Relaxed structures from a DFT study of these cases:
- the etch reaction HfF4(s) + 4 Hhfac(g) → Hf(hfac)4(g) + 4 HF(g) of bulk HfF4 (C2/c)
- a top Hf atom (originally bonded to 6 F) carrying 3 hfac (the surface has 3 F fewer) on HfF4(100)
- a top Hf atom (originally bonded to 6 F) carrying 4 hfac (the surface has 4 F fewer) on HfF4(100)
- the reaction Hf(hfac)3* + F* + Hhfac(g) → Hf(hfac)4* + HF(g) at a top Hf atom (originally bonded to 6 F) on HfF4(100)
- the reaction Hf(hfac)4* → Hf vacancy + Hf(hfac)4(g) at a top Hf atom (originally bonded to 6 F) on HfF4(100)
- the reaction Hf* + 4 F* → Hf vacancy + HfF4(g) at a top Hf atom (originally bonded to 6 F) on HfF4(100)
- the reaction Hf* + 4 F* + 4 Hhfac(g) → Hf vacancy + Hf(hfac)4(g) + 4 HF(g) at a top Hf atom (originally bonded to 6 F) on HfF4(100)

They can include metastable forms and reference structures, such as a clean host or a free molecule. Learned potentials proposed many of the starting structures, and made any amorphous part.

A slab (C20F148H4Hf32O8), relaxed in r2SCAN+rVV10 with the first 54 atoms held:
212
Lattice="12.5099 0 0 -3.1301 12.1119 0 0 0 32.5" pbc="T T F"
F 6.862 3.337 6
F -0.847 4.198 6.009
F -0.958 9.393 6
F 3.844 10.254 6.009
F 12.185 1.041 6.611
F 3.534 3.062 6.595
F 4.365 7.097 6.611
F 8.224 9.118 6.595
F 9.27 5.714 6.898
F 1.45 11.769 6.898
F 7.005 0.626 7.086
F -0.815 6.682 7.086
F 9.272 3.13 7.294
F 1.452 9.186 7.294
Hf 7.364 2.529 7.61
Hf 10.753 4.718 7.566
Hf -0.456 8.585 7.61
Hf 2.933 10.774 7.566
F 1.586 2.205 8.095
F 6.276 8.261 8.095
F 4.196 5.037 8.199
F 8.885 11.093 8.199
F 5.468 2.561 8.308
F 10.158 8.617 8.308
F 11.482 2.902 8.389
F 3.661 8.958 8.389
Hf -0.117 1.059 8.47
Hf 3.429 3.119 8.461
Hf 4.573 7.115 8.47
Hf 8.118 9.175 8.461
F 7.421 4.031 8.985
F -0.319 5.206 9.028
F -0.399 10.087 8.985
F 4.371 11.262 9.028
F 1.973 4.347 9.243
F 6.662 10.404 9.243
F 10.512 0.708 9.254
F 3.602 1.217 9.28
F 8.157 1.512 9.276
F 6.129 6.044 9.302
F 2.691 6.764 9.254
F 8.292 7.274 9.28
F 0.337 7.568 9.277
F -1.691 12.1 9.302
F 9.638 5.04 9.384
F 1.818 11.096 9.384
F 0.243 1.979 10.409
F 4.248 3.604 10.396
Hf 7.881 5.522 10.368
Hf 1.084 5.927 10.354
F 4.932 8.034 10.41
F 8.938 9.661 10.396
Hf 0.06 11.578 10.368
Hf 5.774 11.983 10.354
F 7.177 0.339 11.448
F 8.694 3.878 11.39
F 6.289 4.589 11.405
F 2.775 5.39 11.427
F -0.684 6.362 11.371
F -1.529 10.665 11.398
F 7.457 11.449 11.416
F 4.68 0.389 11.485
F 2.299 0.953 11.485
F 9.425 1.507 11.531
F 0.611 4.207 11.481
F 9.328 6.427 11.543
F 6.971 6.982 11.51
F 0.837 9.969 11.486
F 5.289 10.259 11.455
F 1.64 7.54 11.558
F 0.001 0.38 12.303
Hf 0.91 2.26 12.324
Hf 4.393 4.424 12.315
F 4.689 6.446 12.344
Hf 5.612 8.331 12.341
Hf 9.076 10.482 12.301
F 2.78 3.1 12.407
F 7.48 9.138 12.364
F 5.165 2.553 12.738
F 3.616 8.607 12.738
F 9.875 8.629 12.702
F 11.427 2.56 12.758
F -0.249 8.131 13.018
F 2.527 10.794 13.03
Hf 5.952 0.699 13.129
Hf 9.404 2.9 13.107
F 10.398 4.755 13.067
Hf 10.663 6.783 13.104
Hf 1.631 8.928 13.145
F 7.541 2.085 13.23
F 8.083 4.395 13.741
F -0.138 5.792 13.839
F 3.984 0.435 13.914
F 1.613 1.187 13.95
F 5.648 4.756 13.901
F 5.608 9.682 13.947
F -2.077 10.782 13.879
F 9.745 0.97 14.001
F 0.917 3.551 14.004
F 3.136 4.931 14.039
F 6.342 7.27 14.014
F 7.902 10.968 13.972
F 4.451 11.816 13.984
F 8.864 6.686 14.124
F 0.317 10.145 14.142
F 1.911 7.101 14.187
Hf 1.371 5.232 15.043
F -1.503 7.525 15.043
F 5.971 1.31 15.096
F 9.948 3.217 15.053
Hf 7.15 5.678 15.091
F 2.526 9.343 15.056
Hf 6.156 11.359 15.085
Hf -0.692 11.731 15.087
F 6.944 3.657 15.805
F 0.647 0.066 16.008
F -0.315 4.412 16.016
F 7.041 9.75 16.036
F 8.314 0.794 16.145
F 2.82 1.299 16.203
F -1.088 10.009 16.225
F 1.066 11.364 16.231
F 8.818 5.187 16.272
F 5.63 5.757 16.252
F 4.562 10.478 16.274
F 2.258 4.001 16.38
F 0.713 6.66 16.365
F 7.534 7.284 16.446
F 7.485 12.109 16.461
Hf 2.634 10.284 16.947
Hf 6.886 2.03 16.955
F 11.358 2.268 17.029
F 4.858 2.753 16.977
Hf 10.404 4.08 17.014
Hf -0.842 8.051 16.99
F 1.006 8.994 17.07
F 9.697 8.563 17.18
F 10.876 6.145 17.261
F 3.609 8.171 17.328
F 6.142 0.144 17.384
F 8.755 2.876 17.42
F 3.344 6.039 17.352
Hf 7.694 8.78 17.794
Hf 12.165 0.483 17.856
Hf 3.039 2.549 17.879
F 1.077 2.093 18.069
C 3.334 7.069 18.184
F 8.323 10.632 18.288
F 5.927 9.12 18.417
H 5.524 5.443 18.462
F -1.894 11.725 18.493
F 2.117 7.237 18.655
F 6.597 2.404 18.772
F 2.678 10.08 18.801
F 8.376 0.106 18.95
F 10.722 4.088 18.859
F -0.725 8.082 18.857
F 3.696 1.177 18.969
F 7.874 4.92 19.04
F 3.058 4.034 19.054
C 5.395 6.107 19.3
C 4.351 7.012 19.331
F 8.184 7.796 19.336
F 11.301 0.995 19.455
O 4.086 7.852 20.225
C 8.069 0.216 20.288
C 7.502 5.15 20.326
F 6.753 0.224 20.398
C 6.305 6.114 20.367
F 8.559 1.379 20.702
F 7.147 3.984 20.871
F 0.65 9.905 20.877
F 8.547 5.621 20.981
C 5.553 11.139 21.039
O 4.818 10.119 21.093
F 9.651 10.256 21.226
H 10.523 0.071 21.392
O 6.24 6.82 21.392
C 6.845 11.264 21.528
F 1.413 4.077 21.55
H 0.623 6.393 21.69
F -0.624 8.394 21.771
F 3.54 3.811 21.882
C 1.587 6.818 21.918
C 0.499 9.1 21.934
C 1.73 8.192 22.076
C 7.46 10.148 22.085
C 2.675 5.995 22.195
Hf 4.865 8.286 22.215
C 2.46 4.475 22.287
O 6.923 9.038 22.322
O 2.793 8.81 22.36
C 8.965 10.244 22.384
O 3.846 6.37 22.461
F 0.358 9.862 23.025
F 9.246 11.381 23.037
F 9.387 9.221 23.117
F 2.217 4.141 23.564
O 4.731 9.83 23.74
O 5.661 7.356 23.976
F 8.613 0.249 24.476
C 5.373 10.033 24.804
F 7.932 6.183 25.003
C 6.235 7.81 25.001
C 5.161 11.436 25.389
C 6.191 9.121 25.463
F 3.877 11.604 25.721
C 7.009 6.745 25.788
F 6.173 5.788 26.207
H 6.704 9.399 26.368
F 5.908 11.648 26.478
F 7.627 7.259 26.86

A slab (C20F148H4Hf32O8), relaxed in r2SCAN+rVV10 with the first 54 atoms held:
212
Lattice="12.5099 0 0 -3.1301 12.1119 0 0 0 32.5" pbc="T T F"
F 6.862 3.337 6
F -0.847 4.198 6.009
F -0.958 9.393 6
F 3.844 10.254 6.009
F 12.185 1.041 6.611
F 3.534 3.062 6.595
F 4.365 7.097 6.611
F 8.224 9.118 6.595
F 9.27 5.714 6.898
F 1.45 11.769 6.898
F 7.005 0.626 7.086
F -0.815 6.682 7.086
F 9.272 3.13 7.294
F 1.452 9.186 7.294
Hf 7.364 2.529 7.61
Hf 10.753 4.718 7.566
Hf -0.456 8.585 7.61
Hf 2.933 10.774 7.566
F 1.586 2.205 8.095
F 6.276 8.261 8.095
F 4.196 5.037 8.199
F 8.885 11.093 8.199
F 5.468 2.561 8.308
F 10.158 8.617 8.308
F 11.482 2.902 8.389
F 3.661 8.958 8.389
Hf -0.117 1.059 8.47
Hf 3.429 3.119 8.461
Hf 4.573 7.115 8.47
Hf 8.118 9.175 8.461
F 7.421 4.031 8.985
F -0.319 5.206 9.028
F -0.399 10.087 8.985
F 4.371 11.262 9.028
F 1.973 4.347 9.243
F 6.662 10.404 9.243
F 10.512 0.708 9.254
F 3.602 1.217 9.28
F 8.157 1.512 9.276
F 6.129 6.044 9.302
F 2.691 6.764 9.254
F 8.292 7.274 9.28
F 0.337 7.568 9.277
F -1.691 12.1 9.302
F 9.638 5.04 9.384
F 1.818 11.096 9.384
F 0.243 1.979 10.409
F 4.248 3.604 10.396
Hf 7.881 5.522 10.368
Hf 1.084 5.927 10.354
F 4.932 8.034 10.41
F 8.938 9.661 10.396
Hf 0.06 11.578 10.368
Hf 5.774 11.983 10.354
F 7.16 0.292 11.427
F 6.279 4.595 11.444
F 2.773 5.409 11.421
F -0.661 6.371 11.392
F -1.528 10.64 11.423
F 7.449 11.448 11.424
F 4.69 0.399 11.496
F 2.287 0.903 11.528
F 9.436 1.514 11.509
F 8.645 3.912 11.463
F 0.598 4.215 11.458
F 9.356 6.457 11.487
F 6.966 6.952 11.538
F 1.624 7.608 11.469
F 0.858 9.992 11.47
F 5.288 10.255 11.459
F -0.016 0.381 12.322
Hf 0.909 2.291 12.345
F 2.782 3.073 12.31
Hf 4.375 4.428 12.322
Hf 5.597 8.325 12.334
F 7.462 9.116 12.314
Hf 9.064 10.476 12.303
F 4.677 6.45 12.355
F 11.421 2.573 12.713
F 3.605 8.646 12.73
F 9.842 8.624 12.744
F 5.154 2.588 12.809
F 10.322 4.757 13.035
F -0.282 8.141 13.047
Hf 5.966 0.706 13.113
F 7.537 2.068 13.086
Hf 9.433 2.858 13.124
Hf 10.677 6.756 13.09
Hf 1.6 8.913 13.101
F 2.52 10.795 13.135
F 4.033 0.48 13.946
F -0.222 5.792 13.949
F 1.905 7.044 13.91
F -2.169 10.828 13.939
F 9.691 0.984 14.025
F 1.563 1.191 13.994
F 0.945 3.601 13.965
F 8.087 4.158 14.036
F 3.182 4.842 13.967
F 5.671 4.838 14.007
F 8.684 6.589 13.952
F 5.613 9.648 13.959
F 0.266 10.214 14.041
F 7.827 10.861 13.971
F 4.467 11.845 13.985
F 6.27 7.28 14.058
F 10.206 3.263 15.007
F -1.777 7.49 15.005
F 6.084 1.453 15.08
Hf 7.209 5.718 15.06
F 2.319 9.196 15.127
Hf 6.131 11.284 15.123
Hf -0.701 11.756 15.052
Hf 1.507 5.346 15.153
F 10.774 0.014 16.136
F 2.957 1.339 16.081
F 0.476 6.987 16.087
F -1.145 9.938 16.122
F 4.392 10.379 16.08
F 6.665 4.05 16.204
F -0.146 4.507 16.216
F 8.943 5.342 16.154
F 2.844 6.217 16.208
F 0.947 11.304 16.244
F 0.871 0.037 16.344
F 8.322 0.68 16.262
F 2.279 3.779 16.296
F 6.77 9.738 16.403
F 6.982 7.047 16.532
Hf 10.469 4.167 16.95
Hf -1.013 8.084 16.933
F 9.415 8.338 16.948
Hf 2.548 10.219 16.883
Hf 6.927 2.044 16.95
F 11.321 2.31 17.069
F 8.725 3.013 17.114
F 4.948 2.526 17.247
F 6.091 0.036 17.323
F 10.904 6.167 17.373
F 0.941 9.046 17.396
Hf 2.956 2.489 17.818
F 8.717 10.549 17.802
Hf 11.957 0.501 17.869
F 1.012 2.04 18.044
Hf 7.687 8.695 18.091
F 3.334 9.576 18.487
F 10.218 0.493 18.662
F 0.909 5.906 18.667
F 5.779 8.463 18.739
F 3.379 0.934 18.823
F 7.136 1.829 18.789
F 10.507 4.048 18.823
F 6.088 4.38 18.769
F 8.208 7.046 18.842
F -1.143 8.388 18.785
F 3.19 3.963 18.984
F 0.26 0.164 19.557
O 2.838 7.417 19.916
O 8.052 9.499 19.934
C 0.854 6.146 19.997
C 5.943 4.195 20.093
O 5.136 6.408 20.074
O 5.404 10.44 20.234
F 5.362 3.01 20.307
F -0.426 6.22 20.347
C 1.653 7.408 20.351
F 7.164 4.165 20.631
F 1.393 5.096 20.628
C 5.135 5.34 20.715
Hf 4.621 8.47 20.694
F -1.936 9.991 20.677
C 8.232 10.35 20.861
C 5.983 11.304 20.938
F 7.032 0.342 21.029
F 8.837 1.547 20.991
C 1.039 8.374 21.139
O 2.968 9.724 21.177
F 0.649 11.58 21.223
C 8.292 0.407 21.428
H 0.006 8.271 21.428
C 7.315 11.255 21.356
O 6.525 7.859 21.493
C 1.757 9.518 21.452
C 9.611 10.287 21.538
F 8.854 6.619 21.649
C 4.548 5.092 21.964
C 1.056 10.695 22.144
H 7.663 11.996 22.06
F -2.594 11.412 22.178
O 3.879 7.336 22.32
H 4.571 4.096 22.377
F 9.568 9.294 22.46
O 4.934 9.597 22.644
C 3.927 6.11 22.651
C 6.993 7.695 22.659
F 8.313 0.442 22.774
C 8.15 6.69 22.77
F -0.016 10.283 22.835
F 7.626 5.471 23.021
F 1.882 11.313 22.985
C 5.548 9.285 23.69
F 1.881 6.071 23.798
F 8.972 6.983 23.785
C 6.529 8.301 23.812
C 3.19 5.827 23.961
F 3.332 4.563 24.366
H 6.995 8.102 24.765
F 4.046 10.716 24.844
F 3.643 6.633 24.931
C 5.238 10.141 24.929
F 6.17 11.103 25.056
F 5.273 9.392 26.042

A molecule (C20F24H4HfO8), relaxed in r2SCAN+rVV10:
57
C20F24H4HfO8
Hf 0.017 -0.063 0.007
O 0.499 0.603 -1.99
C 0.097 1.54 -2.731
C 0.975 1.752 -3.971
F 0.992 0.637 -4.712
F 2.23 2.023 -3.596
F 0.54 2.758 -4.737
C -1.025 2.332 -2.53
C -1.851 2.068 -1.442
C -3.125 2.897 -1.232
F -4.192 2.102 -1.145
F -3.331 3.775 -2.22
F -3.019 3.584 -0.082
O -1.671 1.194 -0.556
H -1.279 3.107 -3.233
O 2.162 -0.089 0.05
C 3.031 -0.84 -0.464
C 4.466 -0.426 -0.115
F 5.379 -1.233 -0.67
F 4.638 -0.453 1.211
F 4.697 0.82 -0.541
C 2.814 -1.949 -1.274
C 1.52 -2.356 -1.581
C 1.304 -3.6 -2.453
F 0.618 -4.521 -1.76
F 2.455 -4.155 -2.852
F 0.595 -3.283 -3.54
O 0.444 -1.823 -1.208
H 3.654 -2.504 -1.656
O -1.746 -1.283 0.046
C -2.061 -2.332 0.666
C -3.47 -2.834 0.321
F -3.786 -3.959 0.975
F -3.557 -3.078 -0.992
F -4.375 -1.902 0.634
C -1.291 -3.031 1.587
C -0.005 -2.601 1.903
C 0.834 -3.4 2.909
F 1.956 -3.832 2.316
F 0.184 -4.465 3.391
F 1.181 -2.622 3.939
O 0.599 -1.601 1.441
H -1.688 -3.917 2.053
O 0.699 1.977 0.352
C 0.332 2.903 1.121
C 0.937 4.268 0.766
F 0.494 4.643 -0.446
F 0.597 5.22 1.641
F 2.267 4.194 0.718
C -0.538 2.792 2.201
C -1.039 1.541 2.535
C -1.931 1.376 3.772
F -2.149 2.536 4.401
F -1.359 0.531 4.638
F -3.114 0.867 3.411
O -0.826 0.458 1.927
H -0.78 3.654 2.797
